Relaxed point defects in AgAlTe2 (I-42d)

Each is one defect in a periodic cell, named by the atoms that it adds and removes. Nearby atoms may have rearranged, and its site needn't be the most stable one. Unless it was free, the lattice is the bulk crystal's, which may come from another functional.

One Al vacancy (Ag16Al15Te32, net moment 1.2 μB), relaxed in r2SCAN+rVV10:
63
Lattice="-12.6882 0 0 0 -12.6882 0 19.0322 19.0322 12.0194" pbc="T T T"
Al -3.177 -9.505 0.009
Ag -12.686 -6.344 0
Al -9.505 -3.183 0.008
Ag 0.003 0 0.027
Te -8.059 -7.928 1.498
Te -1.703 -7.921 1.528
Te -4.624 -4.76 1.498
Te 1.708 -4.767 1.527
Te -8.062 -1.578 1.512
Te -1.697 -1.612 1.518
Te -4.621 1.579 1.512
Te 1.701 1.613 1.519
Al 3.162 -6.376 3.038
Al -3.157 -6.312 3.038
Ag -6.326 -3.159 3.015
Al -3.094 0.049 3.045
Al 3.098 -0.048 3.045
Ag -6.357 3.16 3.015
Ag 0.12 -3.105 3.074
Ag -0.115 3.106 3.076
Te 4.742 -4.87 4.516
Te -1.566 -4.837 4.537
Te -4.717 -1.452 4.518
Te 4.722 1.452 4.518
Te 1.572 4.836 4.538
Te -4.737 4.87 4.517
Te 1.415 -1.254 4.598
Te -1.41 1.252 4.599
Ag 3.055 -3.073 5.886
Ag -3.048 3.074 5.885
Al 6.347 0 5.993
Al 0.003 6.344 6.026
Al 6.347 6.344 6.01
Ag 3.077 3.051 6.135
Ag 9.617 9.637 6.133
Te 1.253 1.411 7.418
Te 11.437 11.277 7.421
Te 7.854 1.57 7.481
Te 4.872 4.74 7.503
Te 11.239 4.72 7.501
Te 7.821 7.949 7.502
Te 1.454 7.969 7.501
Te 4.839 11.12 7.483
Ag 9.584 12.572 8.945
Ag 3.106 12.808 8.943
Al 12.739 3.096 8.973
Al 6.379 3.16 8.982
Ag 9.531 6.329 9.004
Ag 3.162 6.361 9.004
Al 6.314 9.529 8.982
Al 12.643 9.593 8.974
Te 7.931 4.627 10.521
Te 14.27 4.623 10.506
Te 4.763 8.062 10.522
Te 11.112 8.066 10.506
Te 7.924 10.983 10.491
Te 14.304 10.99 10.5
Te 4.769 14.394 10.492
Te 11.079 14.387 10.501
Ag 12.691 6.344 12.018
Al 9.508 9.508 12.011
Ag 12.691 12.688 11.993
Al 15.873 15.868 12.01
